Relaxed surfaces of La27SiIr17 (P1)

Miller indices refer to the conventional cell with roughly a = 8.9 Å, b = 8.9 Å, c = 17.4 Å, alpha = 90.0°, beta = 90.0°, gamma = 120.0°. A slab's termination, or an adsorbate's site, needn't be the most stable one. Unless it was free, the lattice is the bulk crystal's, which may come from another functional.

A (-111) slab (34 Ir, 54 La and 2 Si atoms, net moment 3.2 μB), relaxed in r2SCAN with the first 36 atoms held:
90
Lattice="8.9533 0 0 4.3541 18.9563 0 0 0 28.6953" pbc="T T F"
La 10.173 5.335 11.844
Ir 6.055 8.586 11.934
La 5.624 11.709 11.878
La 10.104 18.051 11.925
Ir 1.628 2.315 12.028
Ir 10.47 14.982 12.031
La 8.86 9.46 12.15
La 4.355 15.831 12.221
La 4.406 3.148 12.301
La 3.313 8.715 13.023
La 7.738 15.055 13.098
La 7.887 2.371 13.242
La 6.494 6.157 13.605
La 10.986 12.472 13.562
Ir 3.447 5.784 13.694
Ir 7.874 12.114 13.696
La 6.5 18.768 13.655
Ir 12.334 18.393 13.754
Ir 9.776 9.968 14.942
Ir 5.39 3.609 15.015
La 6.673 9.624 15.039
Ir 5.267 16.267 15.005
La 11.098 15.922 15.107
La 2.271 3.304 15.201
La 9.905 7.004 15.484
La 5.435 13.338 15.582
La 5.483 0.704 15.675
La 4.462 6.185 16.413
La 8.81 12.551 16.468
La 13.24 18.876 16.545
Ir 11.632 13.41 16.646
Ir 2.744 0.797 16.744
Ir 7.216 7.103 16.673
La 3.061 10.373 16.69
La 7.505 16.657 16.839
La 7.633 4.041 16.852
Ir 0.697 0.469 8.106
La 2.362 6.278 8.052
Ir 5.118 6.795 8.104
La 6.808 12.579 8.081
Ir 9.511 13.166 8.147
La 11.288 18.902 8.148
La 5.33 3.916 8.419
La 9.876 10.313 8.534
La 5.325 16.599 8.648
La 9.113 3.071 9.013
La 4.488 9.402 9.23
La 8.899 15.733 9.302
La 7.637 7.202 9.491
La 3.204 0.807 9.69
La 3.116 13.46 9.662
Ir 2.798 3.916 9.805
Ir 7.233 10.249 9.781
Ir 11.652 16.614 9.871
Ir 10.614 7.953 10.183
Ir 6.363 1.924 10.301
Ir 6.124 14.278 10.278
La 4.44 6.326 10.826
La 8.925 0.179 10.928
La 8.845 12.672 10.878
Si 7.041 4.368 10.969
Ir 2.571 10.936 10.988
Ir 7.028 17.282 11.066
Ir 6.082 11.079 17.641
La 8.756 9.316 17.748
Ir 10.577 17.423 17.694
Ir 1.848 5.082 17.789
La 4.279 15.676 17.824
La 4.399 3.098 17.892
Si 2.463 7.564 18.385
Ir 7.014 14.098 18.419
Ir 7.147 1.453 18.492
Ir 10.408 11.765 18.826
Ir 6.06 5.479 18.905
Ir 5.923 18.121 18.908
La 5.581 8.559 19.002
La 1.223 2.316 19.067
La 10.012 14.919 19.058
La 4.345 0.009 19.441
La 4.191 12.632 19.4
La 8.739 6.326 19.575
La 7.741 11.793 20.037
La 12.278 18.084 20.158
La 3.532 5.391 20.3
Ir 3.739 2.58 20.629
La 6.494 3.1 20.645
Ir 8.109 8.95 20.615
La 10.696 9.573 20.644
Ir 3.617 15.222 20.559
La 6.326 15.801 20.608

A (101) slab (34 Ir, 54 La and 2 Si atoms, net moment 2.5 μB), relaxed in r2SCAN with the first 36 atoms held:
90
Lattice="9.0156 0 0 -4.3803 19.0672 0 0 0 28.475" pbc="T T F"
Si 1.8 0.722 11.772
La 5.94 4.149 11.768
La 1.403 10.482 11.791
Ir 6.299 7.201 11.93
La -3.126 16.7 11.856
Ir 1.782 13.535 11.967
La 0.146 6.349 12.107
La 4.63 12.668 12.126
La 0.335 19.024 12.134
La 7.975 0.775 12.982
La 3.574 7.132 13.013
La -0.941 13.407 13.049
La 2.347 3.452 13.458
La -2.22 9.696 13.483
La 2.336 16.044 13.535
Ir -0.778 3.686 13.565
Ir 3.659 10.054 13.618
Ir -0.779 16.378 13.624
Ir 1.144 5.898 14.851
Ir 5.6 12.223 14.878
Ir 1.213 18.596 14.88
La 6.991 6.221 14.966
La 2.503 12.552 15.026
La -1.879 18.898 14.951
La 5.742 2.525 15.444
La 1.225 8.832 15.441
La -3.298 15.134 15.511
La 0.176 3.231 16.316
La 0.13 15.87 16.344
La 4.658 9.583 16.373
Ir 3 2.391 16.496
Ir -1.503 8.713 16.533
La 3.553 18.23 16.626
La 3.409 5.458 16.698
La -1.148 11.777 16.698
Ir 2.961 15.203 16.811
La 7.072 3.263 8.014
La 2.558 9.627 8.023
Ir 0.757 2.701 8.099
Ir 5.286 9.064 8.088
Ir 0.77 15.417 8.109
La -1.926 15.974 8.093
La 1.072 5.601 8.477
La 5.573 11.937 8.493
La 1.118 18.253 8.541
La 0.106 0.082 9.192
La 4.686 6.461 9.191
La 0.178 12.805 9.237
La 3.368 2.369 9.53
La -1.157 8.729 9.595
La 3.337 15.06 9.618
Ir 7.459 5.614 9.719
Ir 2.966 11.941 9.752
Ir -1.543 18.37 9.917
Ir 6.376 1.52 10.158
Ir 1.903 7.884 10.17
Ir -2.592 14.208 10.197
La 0.121 3.178 10.777
La 4.628 9.496 10.791
Ir 2.748 4.915 10.918
Ir -1.734 11.253 10.93
La 0.105 15.841 10.866
Ir 2.86 17.59 10.968
Ir 6.518 4.673 17.525
Ir 2.043 10.995 17.548
Ir -2.398 17.394 17.528
La 4.693 0.075 17.593
La 0.178 6.416 17.645
La 4.64 12.766 17.703
Ir 7.413 1.698 18.28
Ir 2.896 8.039 18.298
Ir -1.603 14.4 18.313
Ir 1.845 3.972 18.708
Ir 6.343 10.307 18.731
Si 1.953 16.577 18.718
La 1.473 0.872 18.855
La 5.969 7.187 18.88
La 1.43 13.473 18.922
La 4.647 3.131 19.237
La 0.129 9.44 19.258
La 4.783 15.791 19.3
La -0.781 16.687 19.942
La -0.753 4.007 19.962
La 3.752 10.311 20.004
Ir 4.125 0.471 20.308
La 6.805 0.014 20.424
La 2.248 6.29 20.433
Ir -0.477 6.857 20.376
Ir 4.079 13.178 20.437
La -2.272 12.602 20.479

A (01-1) slab (34 Ir, 54 La and 2 Si atoms, net moment 2.5 μB), relaxed in r2SCAN with the first 36 atoms held:
90
Lattice="8.913 0 0 -4.2045 19.0882 0 0 0 28.7565" pbc="T T F"
La 3.217 4.026 11.92
La -1.148 10.43 11.863
La 3.466 16.809 11.935
Ir 7.275 0.792 12.019
Ir 2.855 7.108 12.016
Ir -1.449 13.524 12.06
La 4.653 12.735 12.201
La 0.247 19.009 12.22
La -0.002 6.288 12.257
La 1.061 0.699 13.128
La 5.491 6.956 13.139
La 1.27 13.399 13.15
La 6.801 3.258 13.642
La 2.321 9.595 13.637
La -1.885 16.044 13.591
Ir 1.203 16.349 13.742
Ir 0.971 3.61 13.761
Si 5.405 10.135 13.832
Ir 3.84 11.958 14.924
Ir -0.976 5.804 15
Ir -0.748 18.546 14.999
La 2.339 18.858 15.122
La 2.108 6.104 15.16
La -2.07 12.585 15.166
La 3.368 2.384 15.607
La 3.603 15.102 15.618
La -1.035 8.759 15.671
La -0.022 3.122 16.542
La 0.208 15.888 16.514
Ir 6.065 2.267 16.722
Ir 1.692 8.635 16.735
La 4.501 9.46 16.651
Ir -2.635 15.046 16.749
La 5.684 5.316 16.827
La 1.457 11.756 16.814
La -3.019 18.097 16.812
La 2.079 3.219 8.134
La 6.594 9.546 8.148
La 2.29 15.939 8.12
Ir 8.278 2.663 8.185
Ir 3.9 9.013 8.152
Ir -0.418 15.362 8.179
La -0.902 5.527 8.601
La 3.689 11.895 8.596
La -0.691 18.241 8.606
La 8.859 0.055 9.304
La 4.453 6.41 9.299
La 0.142 12.753 9.301
La 5.723 2.32 9.694
La 1.33 8.647 9.67
La -2.959 15.061 9.684
Ir 1.678 5.535 9.861
Ir 6.271 11.9 9.857
Ir 1.893 18.256 9.859
Ir 2.709 1.468 10.29
Ir -1.706 7.826 10.334
Ir 2.913 14.21 10.278
La 0.013 3.102 10.915
La 4.48 9.456 10.912
La 0.27 15.794 10.91
Ir 1.928 11.17 11.039
Ir -2.394 17.58 11.046
Ir 6.279 4.823 11.066
Ir 2.587 4.546 17.721
Ir -1.723 10.956 17.742
Ir 2.835 17.314 17.68
La 4.666 12.677 17.795
La 0.172 19.078 17.836
La -0.078 6.346 17.859
Ir 1.936 14.347 18.426
Ir 1.697 1.566 18.457
Ir 6.326 7.973 18.521
Ir 7.207 3.903 18.902
Ir 2.911 10.299 18.931
Ir -1.445 16.629 18.907
La 7.586 0.732 19.046
La 3.176 7.083 19.007
La -1.074 13.518 19.078
La 0.163 9.467 19.406
La 4.697 15.738 19.432
La 4.414 3.02 19.457
La 1.15 16.652 20.143
La 0.816 3.821 20.182
La 5.506 10.262 20.211
Ir 5.269 13.136 20.545
Ir 5.043 0.432 20.573
La 2.564 12.621 20.605
La -1.856 18.912 20.64
La 6.765 6.201 20.654
Si 0.753 6.803 20.861

A (001) slab (17 Ir, 27 La and 1 Si atoms, net moment 0.4 μB), relaxed in r2SCAN with the first 19 atoms held:
45
Lattice="8.913 0 0 4.3936 7.8011 0 0 0 31.7068" pbc="T T F"
La 8.724 5.242 12.29
La 5.391 0.557 13.581
La 1.96 2.757 13.604
La 5.515 4.611 13.598
Ir 7.786 2.774 13.939
Ir 11.336 5.632 13.963
Ir 7.086 7.31 13.955
La 8.782 0.052 14.666
La 8.742 5.252 15.733
Ir 5.899 5.814 16.404
Ir 9.737 2.537 16.459
Ir 10.585 7.441 16.458
La 3.088 0.701 16.787
La 6.65 2.525 16.8
La 3.225 4.761 16.819
La 8.825 0.044 18.121
La 6.464 5.388 19.299
La 9.804 3.216 19.39
La 9.992 7.232 19.373
La 6.3 0.255 7.895
La 1.23 2.126 7.906
La 5.319 5.639 7.893
Ir 3.123 0.095 8.393
Ir 7.102 2.892 8.395
Ir 11.586 4.996 8.394
La 8.72 5.265 8.85
La 4.311 2.67 9.716
Ir 10.427 3.135 10.647
Ir 6.09 4.868 10.651
Ir 9.71 7.773 10.653
La 7.668 2.106 11.04
La 11.97 5.857 11.047
La 6.597 7.792 11.045
Ir 2.351 0.463 19.756
Ir 7.12 2.188 19.803
Ir 3.475 5.511 20.094
La 4.256 2.64 20.409
La 8.712 0.156 21.699
Ir 5.733 0.792 22.306
Ir 1.861 2.288 22.313
Si 5.048 5.091 22.282
La 7.597 7.313 22.266
La 7.417 3.169 22.395
La 10.887 5.173 22.463
La 4.074 2.545 23.91
